Relaxed point defects in LaSiTe3 (R-3)

Each is one defect in a periodic cell, named by the atoms that it adds and removes. Nearby atoms may have rearranged, and its site needn't be the most stable one. Unless it was free, the lattice is the bulk crystal's, which may come from another functional.

One Si vacancy (La14Si13Te42), relaxed in r2SCAN+rVV10:
69
Lattice="3.7876 10.9337 -7.2384 -7.5751 8.747 7.2384 7.5751 21.8675 7.2384" pbc="T T T"
Si 3.836 15.325 -4.889
La 3.747 10.971 -3.215
Si 3.815 15.457 -2.593
Si 0.306 8.639 -2.406
Te 6.269 19.991 -2.027
Te 2.286 13.572 -1.895
Te 2.834 17.69 -1.924
Te 2.688 8.294 -1.685
Te 6.175 24.083 -1.729
Te -0.212 10.963 -1.547
Te -2.566 12.725 1.331
Te 1.426 6.3 1.468
Te 1.095 15.446 1.528
Te 5.009 17.637 1.611
Te 1.334 19.578 1.615
Te 4.862 21.888 1.645
Te 1.42 23.994 1.555
Te 8.432 28.465 1.605
Te 9.154 32.501 1.63
Te -2.391 17.798 1.663
Te -2.776 21.835 1.692
Te 5.081 26.103 1.689
Te 1.847 11.297 1.776
Te 5.277 31.267 2.141
Si -3.933 10.83 2.313
Si 0.016 17.575 2.382
Si 3.785 24.053 2.408
Si 7.683 30.67 2.55
La 0.058 8.795 2.992
La 7.548 34.906 2.991
La -3.828 15.28 3.094
La 3.84 15.069 3.287
La -0.043 21.884 3.446
La 3.706 28.69 3.41
La -0.129 13.172 3.535
La 0.14 26.233 3.61
La 3.73 19.675 3.818
La 7.479 26.251 3.841
La -3.819 6.382 3.882
Si 2.976 11.201 4.035
Si -3.767 10.88 4.611
Si 0 17.442 4.682
Si 3.782 24.078 4.723
La 4.355 33.256 4.824
Te -1.341 10.706 5.265
Te -1.407 15.458 5.348
Te -4.748 13.067 5.36
Te 2.408 17.159 5.391
Te 5.996 36.665 5.382
Te -5.086 8.909 5.48
Te 6.175 23.821 5.523
Te 2.788 26.249 5.541
Te -0.971 19.589 5.596
Te 6.518 19.709 5.574
Te 2.44 22.109 5.577
Te -1.439 23.933 5.56
Te 6.341 28.673 5.585
Te 2.115 35.352 5.676
Te 2.731 30.734 5.855
Te -2.492 17.183 8.844
Te 5.209 26.451 8.81
Te 4.599 30.477 8.771
Te 1.298 28.058 8.928
Te 1.247 33.006 8.852
Te 0.651 23.856 9.132
Si -0.202 26.17 9.685
Te -2.147 20.523 10.581
La 0.012 30.575 10.579
Si -0.206 26.251 11.984
